Relaxed surfaces of CaY2Au6 (I4/mmm)

Miller indices refer to the conventional cell with roughly a = 3.7 Å, c = 26.8 Å. A slab's termination, or an adsorbate's site, needn't be the most stable one. Unless it was free, the lattice is the bulk crystal's, which may come from another functional.

A (110) slab (24 Au, 4 Ca and 8 Y atoms), relaxed in r2SCAN:
36
Lattice="5.2808 0 0 -2.6404 13.5508 0 0 0 23.2211" pbc="T T F"
Ca 0 0 7.45
Y 2.639 4.538 7.643
Y 0.001 9.013 7.643
Au 2.641 1.513 7.694
Au 0 6.018 7.702
Au 2.641 7.533 7.702
Au 0 12.038 7.694
Au 0.001 3.07 7.77
Au 2.639 10.481 7.77
Au -0.002 1.461 10.241
Au 2.642 12.09 10.241
Ca 2.64 0 10.305
Au 2.641 3.047 10.283
Y 0 4.522 10.315
Au 2.639 5.996 10.282
Au 0.001 7.555 10.282
Y 2.641 9.029 10.315
Au 0 10.504 10.283
Ca 0 0 12.917
Au 0 3.047 12.938
Y 2.64 4.522 12.906
Au -0.001 5.996 12.939
Au 2.641 7.555 12.939
Y 0 9.029 12.906
Au 2.64 10.504 12.938
Au 2.639 1.461 12.981
Au 0.002 12.09 12.981
Au 0 1.513 15.527
Au 2.642 3.07 15.451
Au 2.64 6.018 15.519
Au 0 7.533 15.519
Au -0.001 10.481 15.451
Au 2.64 12.038 15.527
Y -0.001 4.538 15.578
Y 2.642 9.013 15.578
Ca 2.64 0 15.771

A (112) slab (24 Au, 4 Ca and 8 Y atoms), relaxed in r2SCAN with the first 14 atoms held:
36
Lattice="5.2808 0 0 0 13.8057 0 0 0 25.3769" pbc="T T F"
Au 2.64 0.479 10.822
Au 0 1.965 11.112
Y 2.64 3.427 11.396
Au 0 4.893 11.682
Au 2.64 6.388 11.973
Y 0 7.854 12.259
Au 2.64 9.315 12.544
Au 0 10.802 12.833
Ca 2.64 12.291 13.123
Au 0 13.78 13.414
Au 2.64 1.46 13.703
Y 0 2.922 13.988
Au 2.64 4.388 14.274
Au 0 5.883 14.565
Au 0 11.837 7.942
Ca 2.64 13.293 7.872
Au 0 1.003 8.259
Au 2.64 2.46 8.628
Y 0 3.931 8.803
Au 2.64 5.377 9.119
Au 0 6.859 9.425
Y 2.64 8.327 9.655
Au 0 9.738 9.857
Au 2.64 11.303 10.181
Ca 0 12.789 10.593
Y 2.64 7.364 14.803
Au 0 8.819 15.196
Au 2.64 10.379 15.52
Ca 0 11.768 15.891
Au 2.64 13.305 15.956
Au 0 1.023 16.193
Y 2.64 2.447 16.582
Au 0 3.888 16.838
Au 2.64 5.371 17.14
Y 0 6.786 17.366
Au 2.64 8.313 17.441

A (114) slab (30 Au, 5 Ca and 10 Y atoms), relaxed in r2SCAN:
45
Lattice="5.2808 0 0 2.6404 14.5434 0 0 0 27.8597" pbc="T T F"
Au 5.281 2.735 7.96
Y 2.64 4.189 8.31
Au 2.64 12.13 8.724
Au 5.281 5.563 8.78
Ca 5.281 13.578 8.855
Au 2.64 6.96 9.273
Au 5.281 0.408 9.523
Y 5.281 8.376 9.74
Au 2.64 1.812 10.089
Au 2.64 9.726 10.17
Y 5.281 3.197 10.744
Au 5.281 11.205 10.799
Au 2.64 4.577 11.232
Ca 2.64 12.59 11.507
Au 5.281 6.075 11.732
Au 5.281 14.028 11.893
Y 2.64 7.485 12.218
Au 5.281 0.874 12.65
Au 5.281 8.886 12.704
Y 2.64 2.241 13.176
Au 2.64 10.251 13.41
Au 5.281 3.68 13.721
Ca 5.281 11.667 13.93
Au 2.64 5.111 14.139
Au 2.64 13.084 14.45
Y 5.281 6.55 14.684
Au 2.64 7.917 15.209
Au 5.281 14.449 15.156
Y 5.281 1.306 15.642
Au 5.281 9.306 15.967
Au 2.64 2.716 16.127
Ca 2.64 10.744 16.353
Au 5.281 4.214 16.628
Y 2.64 5.594 17.115
Au 5.281 12.129 17.061
Au 2.64 13.608 17.69
Au 5.281 6.979 17.771
Y 2.64 0.415 18.12
Au 2.64 8.383 18.336
Au 5.281 1.831 18.587
Ca 5.281 9.756 19.005
Au 2.64 3.228 19.08
Au 2.64 11.204 19.136
Y 5.281 4.602 19.549
Au 2.64 6.056 19.899

A (001) slab (6 Au, 1 Ca and 2 Y atoms), relaxed in r2SCAN with the first 3 atoms held:
9
Lattice="3.7341 0 0 0 3.7341 0 0 0 27.3365" pbc="T T F"
Au 1.867 1.867 12.155
Y 0 0 13.649
Au 1.867 1.867 15.138
Au 0 0 7.69
Y 1.867 1.867 9.139
Au 0 0 10.662
Au 0 0 16.571
Ca 1.867 1.867 18.189
Au 0 0 19.598
